Relaxed point defects in MgCdZn2Te4 (I-42m)

Each is one defect in a periodic cell, named by the atoms that it adds and removes. Nearby atoms may have rearranged, and its site needn't be the most stable one. Unless it was free, the lattice is the bulk crystal's, which may come from another functional.

One Te vacancy (Cd6Mg6Te23Zn12, charge -3, atomic moments summing to 0.4 μB), relaxed in r2SCAN+rVV10:
47
Lattice="3.1244 -9.3733 -6.342 3.1244 9.3733 -6.342 9.3733 -3.1244 6.342" pbc="T T T"
Zn 8.773 0.12 -9.711
Zn 6.205 -3.111 -9.532
Te 4.843 1.627 -8.206
Te 4.631 -4.616 -8.063
Te 7.803 -1.728 -7.94
Mg 3.245 3.074 -6.452
Cd 6.175 -0.038 -6.384
Mg 9.31 -3.279 -6.253
Mg 3.722 -9.007 -5.992
Cd 5.312 -6.643 -5.966
Te 7.618 -4.859 -4.743
Te 14.243 -4.502 -4.731
Te 10.916 -1.593 -4.699
Te 7.816 1.589 -4.687
Te 4.686 4.683 -4.689
Te 4.622 -1.593 -4.627
Zn 4.346 -7.177 -3.373
Zn 9.268 -6.249 -3.191
Zn 6.248 -3.209 -3.175
Zn 12.572 -3.078 -3.183
Zn 9.381 0.005 -3.213
Zn 3.15 0.034 -3.104
Zn 6.197 3.086 -3.139
Te 4.669 -4.779 -1.759
Te 10.918 -4.652 -1.78
Te 7.74 -7.849 -1.75
Te 7.738 -1.498 -1.723
Te 10.992 1.549 -1.728
Te 7.811 4.71 -1.705
Te 11.081 -10.993 -1.578
Te 1.514 -1.478 -1.647
Te 4.54 1.705 -1.59
Mg 6.292 -6.21 -0.051
Cd 9.44 -9.256 -0.027
Mg 12.392 -6.241 -0.029
Cd 3.222 -3.079 -0.037
Cd 9.368 -3.068 -0.018
Mg 6.139 0.075 -0.033
Cd 9.485 3.199 0.009
Te 7.798 1.587 1.648
Te 11.004 -7.788 1.749
Te 7.764 -4.632 1.704
Te 10.99 -1.495 1.663
Te 4.624 -1.413 1.774
Zn 9.435 -6.204 3.098
Zn 6.255 -2.978 3.219
Zn 9.342 0.032 3.202

One interstitial Te atom (Cd6Mg6Te25Zn12, charge -2), loosely relaxed in r2SCAN+rVV10:
49
Lattice="3.1244 -9.3733 -6.342 3.1244 9.3733 -6.342 9.3733 -3.1244 6.342" pbc="T T T"
Zn 6.265 -3.13 -9.587
Zn 6.199 3.094 -9.547
Te 4.693 -4.693 -8.138
Te 7.815 -1.577 -8.086
Te 4.565 1.624 -8.065
Cd 6.222 -6.389 -6.48
Mg 9.356 -3.153 -6.384
Cd 6.208 0.053 -6.4
Mg 9.283 3.229 -6.264
Cd 6.286 6.152 -6.252
Te 7.671 -4.662 -4.802
Te 4.645 -1.679 -4.837
Te 4.622 -7.886 -4.696
Te 14.046 -4.699 -4.714
Te 10.906 -1.58 -4.727
Te 7.778 1.588 -4.65
Te 4.617 4.57 -4.668
Te 10.506 -7.397 -4.16
Te 2.165 1.289 -4.168
Zn 6.139 -3.166 -3.372
Zn 6.263 -9.385 -3.22
Zn 12.468 -3.129 -3.236
Zn 9.352 -0.014 -3.141
Zn 6.19 3.069 -3.135
Zn 8.957 -5.896 -2.904
Zn 3.556 -0.333 -2.875
Te 11.093 1.743 -2.012
Te 7.655 -1.714 -1.921
Te 11.009 -10.942 -1.78
Te 4.663 -4.729 -1.764
Te 1.629 -1.681 -1.661
Te 7.794 4.671 -1.721
Te 7.597 -7.765 -1.58
Te 10.846 -4.498 -1.64
Te 4.97 1.41 -1.483
Mg 12.444 -6.238 -0.237
Cd 9.372 -9.379 -0.104
Mg 12.233 -0.045 0.015
Cd 9.187 2.979 0.112
Cd 9.646 -2.809 0.232
Mg 6.658 0.035 0.212
Te 9.442 0.065 0.426
Te 11.043 -7.811 1.522
Te 7.858 -4.548 1.575
Te 4.779 -1.523 1.668
Zn 9.5 -6.161 2.909
Zn 9.432 0.01 3.014
Zn 6.263 -3.139 3.164
Mg 9.378 -3.199 6.238

One interstitial Te atom (Cd6Mg6Te25Zn12, charge -1, atomic moments summing to 0.6 μB), loosely relaxed in r2SCAN+rVV10:
49
Lattice="3.1244 -9.3733 -6.342 3.1244 9.3733 -6.342 9.3733 -3.1244 6.342" pbc="T T T"
Zn 6.261 -3.131 -9.583
Te 4.71 -4.683 -8.066
Te 7.818 -1.56 -8.106
Te 4.593 1.639 -8.09
Cd 6.263 -6.381 -6.435
Mg 9.369 -3.119 -6.418
Cd 6.206 0.052 -6.42
Mg 9.33 3.18 -6.304
Cd 6.276 6.156 -6.238
Te 7.683 -4.595 -4.8
Te 4.713 -1.704 -4.799
Te 4.64 -7.843 -4.676
Te 14.064 -4.696 -4.705
Te 10.911 -1.577 -4.725
Te 7.79 1.581 -4.679
Te 4.594 4.572 -4.673
Te 10.457 -7.274 -4.505
Te 2.208 1.121 -4.433
Zn 6.182 -3.161 -3.282
Zn 6.266 -9.358 -3.223
Zn 3.097 -6.244 -3.197
Zn 12.501 -3.115 -3.247
Zn 9.34 -0.021 -3.203
Zn 6.189 3.072 -3.182
Zn 9.013 -5.849 -2.97
Zn 3.518 -0.412 -2.876
Te 7.728 -1.666 -1.864
Te 10.989 1.665 -1.917
Te 7.762 4.715 -1.791
Te 10.95 -10.991 -1.703
Te 7.7 -7.745 -1.66
Te 4.683 -4.715 -1.728
Te 10.909 -4.566 -1.694
Te 1.584 -1.675 -1.64
Te 4.888 1.412 -1.584
Cd 9.371 -9.337 -0.054
Mg 12.441 -6.248 -0.149
Mg 0.027 -0.05 -0.04
Mg 12.27 -0.05 0.001
Cd 9.27 3.085 -0.018
Cd 9.533 -2.918 0.115
Mg 6.589 0.028 0.121
Te 9.433 0.01 0.821
Te 10.991 -7.776 1.608
Te 7.826 -4.588 1.609
Te 4.764 -1.485 1.641
Zn 9.405 -6.18 3.01
Zn 6.223 -3.114 3.113
Zn 9.441 -0.072 3.314

One interstitial Mg atom (Cd6Mg7Te24Zn12, charge +2), loosely relaxed in r2SCAN+rVV10:
49
Lattice="3.1244 -9.3733 -6.342 3.1244 9.3733 -6.342 9.3733 -3.1244 6.342" pbc="T T T"
Zn 6.377 -3.123 -9.511
Zn 6.238 3.151 -9.491
Te 4.709 -4.7 -7.993
Te 7.843 -1.561 -8.024
Te 4.686 1.589 -8.019
Mg 9.375 -3.12 -6.354
Mg 3.139 3.134 -6.352
Mg 9.352 3.117 -6.355
Cd 6.264 0.012 -6.324
Cd 12.492 0.009 -6.334
Cd 6.357 -6.402 -6.188
Mg 3.13 -3.118 -6.221
Te 14.111 -4.631 -4.687
Te 10.899 -1.571 -4.663
Te 4.684 4.663 -4.664
Te 4.618 -7.857 -4.609
Te 7.827 -4.638 -4.645
Te 4.696 -1.562 -4.624
Te 7.835 1.587 -4.639
Zn 6.252 -9.388 -3.184
Zn 9.254 -6.248 -3.151
Mg 12.497 -6.248 -3.218
Zn 6.225 -3.141 -3.152
Zn 12.49 -2.992 -3.163
Zn 3.12 -0.029 -3.164
Zn 9.38 0.021 -3.194
Zn 6.265 3.134 -3.196
Te 10.921 -10.957 -1.703
Te 7.768 -7.812 -1.692
Te 4.703 -4.708 -1.695
Te 1.557 -1.569 -1.709
Te 7.817 -1.554 -1.738
Te 10.982 1.517 -1.723
Te 4.691 1.569 -1.739
Te 7.767 4.738 -1.728
Te 10.919 -4.664 -1.65
Cd 9.377 3.133 -0.169
Mg 6.17 -0.079 -0.13
Mg 0.081 0.064 -0.113
Cd 3.15 -3.116 0.009
Cd 9.228 -3.002 0.152
Te 7.754 1.516 1.643
Te 10.941 -7.81 1.708
Te 7.772 -4.75 1.711
Te 4.727 -1.527 1.696
Te 10.994 -1.539 1.699
Zn 6.253 -3.136 3.144
Zn 9.385 -6.254 3.166
Zn 9.375 -0.103 3.174

One interstitial Mg atom (Cd6Mg7Te24Zn12, charge +1, atomic moments summing to 0.4 μB), relaxed in r2SCAN+rVV10:
49
Lattice="3.1244 -9.3733 -6.342 3.1244 9.3733 -6.342 9.3733 -3.1244 6.342" pbc="T T T"
Zn 6.354 -3.123 -9.507
Zn 9.367 -0.02 -9.516
Te 4.711 -4.696 -7.989
Te 7.839 -1.563 -8.02
Te 4.698 1.599 -8.02
Mg 9.353 3.113 -6.351
Mg 3.146 -3.109 -6.25
Mg 9.362 -3.119 -6.342
Cd 6.257 0.005 -6.324
Cd 12.489 -0.001 -6.338
Mg 3.135 3.122 -6.344
Cd 6.342 -6.381 -6.229
Te 14.112 -4.625 -4.696
Te 4.678 4.659 -4.654
Te 4.63 -7.857 -4.611
Te 7.813 -4.627 -4.646
Te 4.696 -1.567 -4.622
Te 10.894 -1.573 -4.65
Te 7.83 1.586 -4.638
Zn 3.122 -6.223 -3.157
Zn 9.247 -6.243 -3.164
Mg 12.502 -6.241 -3.217
Zn 6.233 -3.128 -3.164
Zn 12.497 -3.004 -3.16
Zn 3.135 -0.024 -3.176
Zn 9.373 0.02 -3.189
Zn 6.259 3.128 -3.19
Zn 9.363 6.233 -3.196
Te 10.917 -10.975 -1.699
Te 7.757 -7.82 -1.684
Te 4.709 -4.704 -1.695
Te 1.56 -1.562 -1.713
Te 7.8 -1.526 -1.72
Te 10.994 1.518 -1.724
Te 4.718 1.551 -1.724
Te 7.754 4.745 -1.723
Te 10.931 -4.658 -1.641
Cd 9.361 3.12 -0.168
Mg 6.189 -0.055 -0.092
Mg 0.078 0.061 -0.104
Cd 3.141 -3.122 0.006
Cd 9.249 -3.019 0.112
Te 10.952 -7.803 1.694
Te 7.772 -4.74 1.711
Te 11.005 -1.559 1.699
Te 4.716 -1.53 1.692
Te 7.762 1.527 1.663
Zn 9.388 -6.252 3.16
Zn 9.378 -0.115 3.16

Te in place of one Mg atom (Cd6Mg5Te25Zn12, charge +2), loosely relaxed in r2SCAN+rVV10:
48
Lattice="3.1244 -9.3733 -6.342 3.1244 9.3733 -6.342 9.3733 -3.1244 6.342" pbc="T T T"
Zn 6.334 -3.174 -9.453
Zn 6.151 3.177 -9.451
Zn 9.429 -0.094 -9.447
Te 4.667 -4.651 -8.035
Te 7.819 -1.576 -8.009
Te 4.665 1.573 -8.016
Cd 6.306 -6.207 -6.404
Mg 9.354 3.109 -6.351
Mg 9.355 -3.14 -6.333
Cd 6.244 0.007 -6.304
Cd 12.409 0.055 -6.281
Cd 6.303 6.176 -6.282
Te 7.816 -4.668 -4.634
Te 4.659 -1.59 -4.635
Te 10.877 -1.581 -4.644
Te 7.832 1.584 -4.64
Te 4.662 4.647 -4.64
Te 4.767 -7.735 -4.514
Te 13.954 -4.766 -4.499
Zn 9.372 -6.235 -3.187
Zn 6.251 -3.109 -3.171
Zn 9.35 0.005 -3.168
Zn 3.202 0.099 -3.238
Zn 6.267 3.121 -3.182
Zn 12.421 3.077 -3.23
Zn 9.325 6.166 -3.231
Zn 12.411 -3.032 -3.098
Te 10.838 -10.82 -1.826
Te 1.687 -1.646 -1.833
Te 7.785 -7.773 -1.727
Te 4.711 -4.716 -1.724
Te 10.945 -4.72 -1.706
Te 7.794 -1.551 -1.706
Te 4.738 1.55 -1.696
Te 10.957 1.53 -1.703
Te 7.773 4.714 -1.695
Cd 9.327 3.078 -0.069
Mg 12.497 -6.227 -0.004
Cd 9.372 -3.123 -0.027
Mg 6.278 -0.007 -0.018
Mg 12.493 0.003 -0.004
Te 12.485 6.23 -0.009
Te 10.95 -7.781 1.681
Te 7.795 -4.707 1.667
Te 4.726 -1.537 1.684
Te 10.95 -1.549 1.675
Te 7.784 1.546 1.702
Zn 9.458 0.061 3.098

Te in place of one Mg atom (Cd6Mg5Te25Zn12, charge +1, atomic moments summing to 0.6 μB), loosely relaxed in r2SCAN+rVV10:
48
Lattice="3.1244 -9.3733 -6.342 3.1244 9.3733 -6.342 9.3733 -3.1244 6.342" pbc="T T T"
Zn 9.363 -0.008 -9.483
Zn 6.236 3.112 -9.49
Zn 6.344 -3.175 -9.382
Te 4.694 -4.68 -7.98
Te 7.869 -1.576 -7.976
Te 4.678 1.602 -7.984
Cd 6.222 -6.316 -6.286
Mg 9.378 -3.151 -6.298
Mg 3.125 -3.113 -6.34
Cd 6.27 0.013 -6.313
Cd 12.431 0.025 -6.288
Mg 3.133 3.165 -6.338
Cd 6.275 6.2 -6.295
Te 4.688 -1.588 -4.651
Te 4.631 -7.873 -4.592
Te 7.808 -4.687 -4.635
Te 10.901 -1.585 -4.607
Te 7.842 1.604 -4.627
Te 4.673 4.668 -4.61
Te 13.964 -4.79 -4.365
Zn 3.247 0.128 -3.262
Zn 9.366 -6.234 -3.169
Zn 6.263 -3.119 -3.167
Zn 9.373 0.034 -3.156
Zn 6.296 3.154 -3.15
Zn 12.442 -3.043 -3.049
Te 10.824 -10.746 -1.919
Te 1.747 -1.654 -1.917
Te 7.788 -7.782 -1.704
Te 4.708 -4.706 -1.712
Te 10.934 -4.716 -1.671
Te 7.803 -1.536 -1.708
Te 4.738 1.587 -1.686
Te 10.968 1.577 -1.689
Te 7.824 4.748 -1.68
Te 12.146 5.894 -0.384
Mg 6.241 -6.247 -0.008
Cd 9.362 -3.115 -0.005
Mg 6.264 -0.001 -0.027
Cd 9.378 3.144 0.012
Te 10.976 -7.825 1.672
Te 7.79 -4.699 1.689
Te 4.673 -1.499 1.659
Te 10.962 -1.522 1.667
Te 7.77 1.563 1.683
Zn 9.353 -6.304 3.088
Zn 6.185 -3.131 3.078
Zn 9.479 0.126 3.082

Mg in place of one Te atom (Cd6Mg7Te23Zn12, charge +4), loosely relaxed in r2SCAN+rVV10:
48
Lattice="3.1244 -9.3733 -6.342 3.1244 9.3733 -6.342 9.3733 -3.1244 6.342" pbc="T T T"
Zn 6.27 -3.266 -9.552
Mg 6.218 -0.032 -9.413
Zn 5.886 3.677 -9.163
Zn 9.921 -0.395 -9.131
Te 4.617 -4.645 -8.081
Te 7.862 -1.591 -7.977
Te 4.675 1.634 -7.994
Cd 6.584 -5.932 -6.698
Mg 3.168 -3.053 -6.373
Cd 12.48 -0.022 -6.342
Cd 6.249 6.218 -6.35
Mg 9.446 -3.255 -6.144
Cd 6.322 0.086 -6.092
Te 14.048 -4.676 -4.667
Te 4.666 -1.561 -4.654
Te 7.766 -4.713 -4.556
Te 10.892 -1.513 -4.634
Te 7.926 1.664 -4.561
Te 4.74 4.65 -4.633
Zn 9.443 -6.257 -3.201
Zn 12.325 -3.082 -3.167
Zn 6.253 -3.014 -3.176
Zn 3.155 0.063 -3.227
Zn 9.395 0.034 -3.101
Zn 6.301 3.139 -3.124
Te 10.929 -10.844 -1.782
Te 1.667 -1.575 -1.777
Te 7.835 -7.737 -1.691
Te 4.784 -4.671 -1.7
Te 10.943 -4.701 -1.699
Te 7.81 -1.51 -1.706
Te 4.766 1.506 -1.735
Te 11.063 1.587 -1.746
Te 7.792 4.827 -1.718
Mg 12.029 5.769 -0.615
Cd 9.213 2.981 -0.236
Mg 6.268 -6.241 0.02
Cd 9.344 -3.113 -0.038
Mg 6.33 0.052 -0.005
Mg 12.395 0.122 0.132
Te 10.935 -7.729 1.581
Te 4.761 -1.561 1.59
Te 7.804 -4.679 1.676
Te 10.955 -1.578 1.661
Te 7.85 1.575 1.694
Zn 9.419 -6.177 3.078
Zn 6.295 -3.083 3.092
Zn 9.436 -0.016 3.076

Mg in place of one Te atom (Cd6Mg7Te23Zn12, charge -2), relaxed in r2SCAN+rVV10:
48
Lattice="3.1244 -9.3733 -6.342 3.1244 9.3733 -6.342 9.3733 -3.1244 6.342" pbc="T T T"
Zn 8.869 -0.336 -10.094
Zn 6.177 2.745 -9.928
Zn 6.254 -3.047 -9.557
Te 4.619 -4.549 -8.169
Te 4.576 1.578 -7.996
Te 7.838 -1.695 -7.949
Cd 5.44 -6.94 -6.834
Cd 6.2 -0.038 -6.375
Cd 12.399 -0.035 -6.415
Mg 9.24 -3.349 -6.284
Mg 3.109 3.145 -6.286
Mg 3.815 -8.813 -5.573
Te 7.553 -4.933 -4.698
Te 14.254 -4.437 -4.698
Te 10.83 -1.679 -4.68
Te 7.881 1.572 -4.737
Te 4.72 4.729 -4.678
Te 4.632 -1.639 -4.648
Mg 5.565 -7.078 -3.996
Zn 6.338 3.148 -3.252
Zn 9.294 -6.26 -3.164
Zn 12.498 -3.147 -3.167
Zn 9.385 -0.001 -3.197
Zn 6.228 -3.196 -3.145
Zn 3.158 -0.037 -3.121
Te 7.647 -7.861 -1.841
Te 4.782 1.612 -1.792
Te 4.626 -4.764 -1.742
Te 10.91 -4.724 -1.719
Te 7.785 -1.542 -1.725
Te 10.965 1.56 -1.688
Te 7.836 4.722 -1.691
Te 11.102 -10.975 -1.512
Te 1.515 -1.396 -1.544
Mg 6.305 -6.196 -0.069
Mg 12.433 -6.313 -0.005
Cd 9.385 -3.095 0.015
Cd 3.227 -3.029 -0.03
Mg 6.232 0.048 -0.045
Cd 9.5 3.243 0.044
Te 7.794 1.616 1.642
Te 10.822 -7.791 1.683
Te 7.827 -4.711 1.722
Te 4.89 -1.584 1.731
Te 10.941 -1.523 1.756
Zn 9.271 0.038 3.204
Zn 9.458 -6.164 3.261
Zn 6.408 -3.076 3.278

Mg in place of one Te atom (Cd6Mg7Te23Zn12, charge -4), relaxed in r2SCAN+rVV10:
48
Lattice="3.1244 -9.3733 -6.342 3.1244 9.3733 -6.342 9.3733 -3.1244 6.342" pbc="T T T"
Zn 8.61 -0.343 -10.378
Zn 5.959 2.352 -10.309
Zn 6.201 -3.07 -9.528
Te 4.67 -4.651 -8.094
Te 7.832 -1.676 -7.985
Te 4.578 1.56 -7.954
Cd 5.581 -6.922 -6.422
Cd 6.227 -0.059 -6.374
Mg 3.126 -3.201 -6.329
Mg 9.373 -3.173 -6.29
Mg 3.109 3.163 -6.306
Mg 3.64 -8.844 -5.737
Te 7.781 -4.737 -4.71
Te 14.145 -4.548 -4.719
Te 10.972 -1.556 -4.678
Te 7.884 1.596 -4.742
Te 4.713 4.756 -4.704
Te 4.664 -1.625 -4.609
Mg 5.458 -7.092 -3.672
Zn 12.512 -3.151 -3.152
Zn 9.414 0.025 -3.221
Zn 6.285 3.148 -3.246
Zn 9.283 -6.238 -3.144
Zn 6.307 -3.206 -3.138
Zn 3.127 -0.022 -3.11
Te 7.732 -7.852 -1.774
Te 4.681 -4.764 -1.773
Te 4.747 1.608 -1.762
Te 10.953 -4.743 -1.692
Te 7.828 -1.509 -1.714
Te 10.956 1.592 -1.696
Te 7.824 4.708 -1.708
Te 1.436 -1.37 -1.584
Te 11.097 -11.066 -1.545
Cd 9.477 -9.276 -0.085
Mg 6.336 -6.185 -0.091
Cd 3.222 -2.993 -0.129
Cd 9.409 -3.109 0.006
Mg 6.193 0.007 -0.033
Cd 9.39 3.161 0.079
Te 7.801 -4.683 1.7
Te 4.783 -1.56 1.726
Te 10.949 -1.508 1.738
Te 7.746 1.528 1.699
Te 10.935 -7.744 1.77
Zn 9.455 -6.134 3.213
Zn 6.345 -3.037 3.235
Zn 9.287 -0.005 3.257

Mg in place of one Te atom (Cd6Mg7Te23Zn12, charge +3, atomic moments summing to 0.3 μB), relaxed in r2SCAN+rVV10:
48
Lattice="3.1244 -9.3733 -6.342 3.1244 9.3733 -6.342 9.3733 -3.1244 6.342" pbc="T T T"
Zn 6.232 -3.205 -9.593
Zn 9.722 -0.475 -9.236
Zn 5.773 3.484 -9.238
Te 4.625 -4.678 -8.083
Te 7.748 -1.613 -8.08
Te 4.642 1.513 -8.085
Cd 6.254 -6.233 -6.497
Mg 9.353 -3.152 -6.436
Cd 12.516 -0.203 -6.253
Cd 6.264 0.03 -6.321
Mg 9.326 3.084 -6.277
Cd 6.071 6.265 -6.248
Te 4.644 -1.576 -4.704
Te 4.629 4.561 -4.655
Te 7.816 -4.681 -4.627
Te 14.115 -4.637 -4.642
Te 10.803 -1.633 -4.649
Te 7.805 1.565 -4.616
Mg 5.928 -6.568 -3.532
Zn 9.49 -6.267 -3.211
Zn 12.431 -3.147 -3.239
Zn 6.235 -2.999 -3.217
Zn 3.117 0.009 -3.247
Zn 9.35 0.01 -3.151
Zn 12.413 3.104 -3.21
Zn 9.356 6.163 -3.214
Zn 6.235 3.099 -3.149
Te 10.901 -10.925 -1.804
Te 1.585 -1.611 -1.801
Te 7.778 -7.812 -1.735
Te 4.69 -4.712 -1.744
Te 10.944 -4.703 -1.716
Te 7.782 -1.55 -1.706
Te 4.678 1.488 -1.722
Te 10.946 1.528 -1.713
Te 7.786 4.676 -1.714
Mg 12.247 5.984 -0.343
Mg 12.512 -6.228 -0.066
Cd 9.353 -3.135 -0.029
Mg 12.449 -0.06 -0.044
Mg 6.28 0.031 -0.047
Cd 9.405 3.138 -0.009
Te 10.862 -7.737 1.569
Te 4.768 -1.625 1.579
Te 7.781 -4.722 1.65
Te 10.929 -1.577 1.664
Te 7.815 1.535 1.652
Zn 9.393 -0.01 3.092

Mg in place of one Te atom (Cd6Mg7Te23Zn12, charge -3, atomic moments summing to 0.4 μB), relaxed in r2SCAN+rVV10:
48
Lattice="3.1244 -9.3733 -6.342 3.1244 9.3733 -6.342 9.3733 -3.1244 6.342" pbc="T T T"
Zn 8.669 -0.409 -10.29
Zn 5.905 2.434 -10.193
Zn 6.207 -3.055 -9.534
Te 4.656 -4.623 -8.117
Te 7.83 -1.69 -7.959
Te 4.533 1.552 -7.936
Cd 5.674 -6.819 -6.494
Cd 6.222 -0.043 -6.373
Mg 9.34 -3.232 -6.284
Mg 3.731 -8.752 -5.691
Te 7.714 -4.811 -4.729
Te 14.205 -4.483 -4.712
Te 10.925 -1.6 -4.667
Te 7.886 1.597 -4.744
Te 4.714 4.749 -4.686
Te 4.658 -1.632 -4.628
Mg 5.403 -7.137 -3.749
Zn 6.315 3.157 -3.25
Zn 9.28 -6.268 -3.162
Zn 6.292 -3.207 -3.161
Zn 12.5 -3.173 -3.152
Zn 9.403 0.024 -3.213
Zn 3.152 -0.032 -3.115
Te 7.671 -7.868 -1.825
Te 4.677 -4.808 -1.81
Te 4.777 1.603 -1.781
Te 10.919 -4.752 -1.71
Te 7.818 -1.528 -1.726
Te 10.961 1.591 -1.692
Te 7.838 4.722 -1.703
Te 11.095 -11.014 -1.521
Te 1.493 -1.372 -1.549
Cd 9.37 -9.314 -0.082
Mg 6.341 -6.188 -0.085
Cd 3.231 -3.062 -0.113
Mg 12.476 -6.315 -0.002
Cd 9.41 -3.098 0.005
Mg 6.228 0.023 -0.04
Mg 12.461 0.046 0.062
Cd 9.448 3.213 0.077
Te 10.87 -7.74 1.726
Te 7.819 -4.679 1.711
Te 4.821 -1.582 1.698
Te 7.784 1.561 1.677
Te 10.944 -1.52 1.758
Zn 9.455 -6.122 3.247
Zn 6.367 -3.043 3.248
Zn 9.286 0.008 3.246

Cd in place of one Te atom (Cd7Mg6Te23Zn12, charge -4), relaxed in r2SCAN+rVV10:
48
Lattice="3.1244 -9.3733 -6.342 3.1244 9.3733 -6.342 9.3733 -3.1244 6.342" pbc="T T T"
Cd 7.103 0.902 -9.847
Zn 6.103 -3.128 -9.49
Te 4.696 -4.762 -8.021
Te 7.776 -1.679 -8.046
Te 4.597 1.563 -7.991
Cd 6.125 -0.159 -6.382
Mg 9.254 -3.207 -6.325
Mg 3.406 -9.071 -6.2
Cd 5.434 -7.099 -5.889
Te 14.065 -4.629 -4.77
Te 7.805 1.52 -4.755
Te 7.754 -4.773 -4.681
Te 10.899 -1.64 -4.685
Te 4.621 4.674 -4.68
Te 4.626 -1.685 -4.565
Zn 4.082 -5.873 -3.983
Zn 6.576 -8.478 -3.943
Zn 12.53 -3.142 -3.159
Zn 9.392 0.003 -3.24
Zn 6.193 3.036 -3.236
Zn 9.361 6.225 -3.158
Zn 9.346 -6.176 -3.141
Zn 6.369 -3.176 -3.125
Zn 3.155 -0.012 -3.089
Te 10.949 -11.041 -1.659
Te 11.002 -4.723 -1.671
Te 1.479 -1.516 -1.657
Te 7.83 -1.481 -1.683
Te 10.918 1.541 -1.697
Te 4.622 1.644 -1.673
Te 7.729 4.658 -1.73
Te 7.925 -7.78 -1.608
Te 4.755 -4.584 -1.578
Mg 6.269 -6.267 -0.056
Mg 12.488 -6.398 0.015
Cd 9.384 -3.137 0
Mg 6.122 0 -0.039
Mg 12.444 -0.048 0.017
Cd 9.294 3.105 0.032
Cd 9.479 -9.372 0.07
Cd 3.134 -3.012 0.063
Te 7.772 -4.732 1.691
Te 7.709 1.497 1.704
Te 10.957 -7.807 1.839
Te 10.909 -1.557 1.756
Te 4.733 -1.523 1.799
Zn 9.381 -6.226 3.18
Zn 9.308 0.021 3.253

Cd in place of one Te atom (Cd7Mg6Te23Zn12, charge -3, atomic moments summing to 0.4 μB), relaxed in r2SCAN+rVV10:
48
Lattice="3.1244 -9.3733 -6.342 3.1244 9.3733 -6.342 9.3733 -3.1244 6.342" pbc="T T T"
Zn 6.158 -3.096 -9.492
Cd 7.079 0.794 -9.398
Te 4.67 -4.699 -8.047
Te 7.729 -1.692 -7.893
Te 4.537 1.472 -7.881
Mg 9.369 -3.172 -6.281
Mg 3.1 3.136 -6.259
Cd 6.101 -0.151 -6.177
Cd 5.823 -6.603 -5.99
Mg 3.695 -8.763 -5.941
Te 7.779 -4.732 -4.689
Te 14.188 -4.517 -4.718
Te 10.948 -1.584 -4.657
Te 7.831 1.56 -4.693
Te 4.689 4.73 -4.651
Te 4.548 -1.709 -4.488
Zn 6.183 -8.787 -4.447
Zn 3.754 -6.273 -4.311
Zn 9.392 -0.006 -3.195
Zn 6.245 3.114 -3.191
Zn 9.261 -6.29 -3.143
Zn 6.27 -3.243 -3.093
Zn 12.497 -3.185 -3.146
Zn 3.095 -0.002 -3.041
Te 7.652 -7.925 -1.873
Te 4.632 -4.837 -1.795
Te 10.909 -4.764 -1.713
Te 7.806 -1.545 -1.705
Te 4.678 1.636 -1.68
Te 10.95 1.551 -1.669
Te 7.807 4.707 -1.693
Te 11.048 -11.027 -1.558
Te 1.458 -1.43 -1.528
Cd 9.344 -9.287 -0.11
Mg 6.276 -6.293 -0.126
Cd 3.233 -3.108 -0.092
Mg 12.444 -6.333 -0.001
Cd 9.379 -3.144 0.02
Mg 6.21 0.002 -0.037
Cd 9.415 3.181 0.075
Te 10.877 -7.805 1.729
Te 7.773 -4.766 1.679
Te 4.778 -1.587 1.703
Te 7.769 1.544 1.696
Te 10.914 -1.549 1.757
Zn 9.428 -6.18 3.24
Zn 6.339 -3.105 3.217
Zn 9.301 0.002 3.249

Zn in place of one Te atom (Cd6Mg6Te23Zn13, charge -4), relaxed in r2SCAN+rVV10:
48
Lattice="3.1244 -9.3733 -6.342 3.1244 9.3733 -6.342 9.3733 -3.1244 6.342" pbc="T T T"
Zn 8.675 -0.355 -10.283
Zn 5.978 2.416 -10.175
Zn 6.183 -3.086 -9.532
Te 4.667 -4.67 -8.078
Te 7.813 -1.695 -7.978
Te 4.537 1.545 -7.941
Cd 6.232 -0.043 -6.378
Mg 9.407 -3.147 -6.293
Cd 5.746 -6.732 -6.243
Mg 3.71 -8.77 -5.703
Te 7.805 -4.717 -4.75
Te 14.171 -4.529 -4.726
Te 10.998 -1.536 -4.68
Te 7.88 1.6 -4.737
Te 4.712 4.758 -4.706
Te 4.655 -1.604 -4.615
Zn 5.233 -7.34 -3.783
Zn 9.231 -6.279 -3.164
Zn 6.276 -3.238 -3.174
Zn 12.501 -3.176 -3.165
Zn 9.413 0.018 -3.224
Zn 6.275 3.146 -3.24
Zn 3.116 -0.019 -3.098
Te 7.688 -7.9 -1.811
Te 4.656 -4.79 -1.805
Te 10.923 -4.762 -1.722
Te 7.809 -1.521 -1.738
Te 4.725 1.623 -1.74
Te 10.961 1.596 -1.705
Te 7.831 4.715 -1.716
Te 1.453 -1.367 -1.552
Te 11.093 -11.054 -1.524
Cd 9.46 -9.209 -0.112
Mg 6.317 -6.213 -0.141
Cd 3.27 -3.027 -0.144
Mg 12.495 -6.3 0
Cd 9.4 -3.109 -0.017
Mg 6.21 0.018 -0.041
Mg 12.467 0.048 0.046
Cd 9.412 3.183 0.07
Te 7.805 -4.706 1.675
Te 4.807 -1.562 1.723
Te 10.933 -1.518 1.733
Te 7.769 1.54 1.69
Te 10.953 -7.734 1.773
Zn 9.47 -6.12 3.215
Zn 6.373 -3.052 3.222
Zn 9.285 -0.017 3.261
